Relaxed surfaces of SiO2 (I-42d)

Miller indices refer to the conventional cell with roughly a = 5.0 Å, c = 7.3 Å. A slab's termination, or an adsorbate's site, needn't be the most stable one. Unless it was free, the lattice is the bulk crystal's, which may come from another functional.

A (001) slab (16 O and 8 Si atoms), relaxed in r2SCAN with the first 10 atoms held:
24
Lattice="4.9514 0 0 0 4.9514 0 0 0 28.3497" pbc="T T F"
Si 2.476 2.476 11.432
O 1.994 1.238 12.346
O 2.957 3.714 12.346
Si 2.476 0 13.261
O 3.714 0.481 14.175
O 1.238 4.47 14.175
Si 0 0 15.089
O 0.481 1.238 16.004
O 4.47 3.714 16.004
Si 0 2.476 16.918
O 1.817 4.466 7.27
Si 0.636 0.01 8.069
O 0.332 1.524 8.461
O 4.548 4.027 8.88
Si 4.91 2.613 9.583
O 3.689 2.045 10.467
O 1.213 2.926 10.546
O 3.689 2.025 17.804
O 1.213 2.906 17.883
Si 2.434 2.338 18.767
O 2.072 0.924 19.47
O 2.807 3.428 19.889
Si 3.112 4.942 20.28
O 4.293 0.485 21.08

A (001) slab (24 O and 12 Si atoms), relaxed in r2SCAN:
36
Lattice="4.9514 0 0 0 9.9029 0 0 0 24.6923" pbc="T T F"
O 0.503 0.397 6.539
O 4.448 4.554 6.539
Si 0.004 5.079 7.853
Si 4.947 9.775 7.853
O 1.493 5.09 8.434
O 3.459 9.765 8.434
O 4.01 5.714 9.017
O 0.942 9.14 9.017
Si 2.594 5.178 9.603
Si 2.357 9.676 9.603
O 2.071 1.233 10.221
O 2.881 3.719 10.221
O 2.063 6.173 10.754
O 2.888 8.681 10.754
Si 2.476 2.476 11.156
Si 2.476 7.427 11.677
O 3.716 2.042 12.082
O 1.235 2.91 12.082
O 3.711 6.993 12.61
O 1.24 7.861 12.61
Si 0 2.476 13.015
Si 0 7.427 13.537
O 0.413 1.222 13.939
O 4.539 3.73 13.939
O 0.405 6.184 14.472
O 4.547 8.67 14.472
Si 4.833 0.227 15.09
Si 0.118 4.724 15.09
O 3.417 0.763 15.675
O 1.534 4.188 15.675
O 0.983 0.138 16.258
O 3.969 4.813 16.258
Si 2.471 0.128 16.839
Si 2.48 4.824 16.839
O 1.973 5.349 18.153
O 2.979 9.506 18.153

A (001) slab with O8 beyond the crystal's formula (28 O and 10 Si atoms), relaxed in r2SCAN:
38
Lattice="4.9514 0 0 0 9.9029 0 0 0 24.6923" pbc="T T F"
O 0.243 0.772 6.277
O 4.708 9.131 6.277
Si 0 0 7.676
O 4.334 4.812 7.807
O 0.618 5.091 7.807
O 3.726 0.425 8.612
O 1.226 9.477 8.612
O 1.315 4.176 8.849
O 3.636 5.727 8.849
Si 2.476 0 9.531
Si 2.476 4.951 9.727
O 2.04 1.257 10.44
O 2.912 8.646 10.44
O 3.029 3.731 10.624
O 1.922 6.171 10.624
Si 2.497 2.435 11.437
Si 2.455 7.468 11.437
O 3.714 1.89 12.346
O 1.238 2.87 12.346
O 3.714 7.033 12.346
O 1.238 8.013 12.346
Si 4.93 2.435 13.255
Si 0.021 7.468 13.255
O 4.398 3.731 14.068
O 0.554 6.171 14.068
O 0.436 1.257 14.253
O 4.515 8.646 14.253
Si 0 4.951 14.966
Si 0 0 15.161
O 1.161 4.176 15.843
O 3.791 5.727 15.843
O 3.701 0.425 16.08
O 1.25 9.477 16.08
O 3.094 4.812 16.885
O 1.858 5.091 16.885
Si 2.476 0 17.016
O 2.232 0.772 18.416
O 2.719 9.131 18.416

A (001) slab with Si beyond the crystal's formula (16 O and 9 Si atoms), relaxed in r2SCAN:
25
Lattice="4.9514 0 0 0 4.9514 0 0 0 28.3497" pbc="T T F"
Si 0 2.476 6.708
O 3.734 2.064 7.735
O 1.218 2.887 7.735
Si 2.476 2.476 8.664
O 2.017 1.234 9.583
O 2.935 3.718 9.583
Si 2.476 0 10.509
O 3.714 0.473 11.427
O 1.238 4.478 11.427
Si 0 0 12.344
O 0.478 1.238 13.259
O 4.473 3.713 13.259
Si 0 2.476 14.175
O 3.714 1.998 15.09
O 1.238 2.954 15.09
Si 2.476 2.476 16.006
O 2.002 1.238 16.923
O 2.949 3.713 16.923
Si 2.476 0 17.84
O 3.71 0.459 18.767
O 1.242 4.493 18.767
Si 0 0 19.685
O 0.412 1.258 20.615
O 4.54 3.693 20.615
Si 0 2.476 21.641
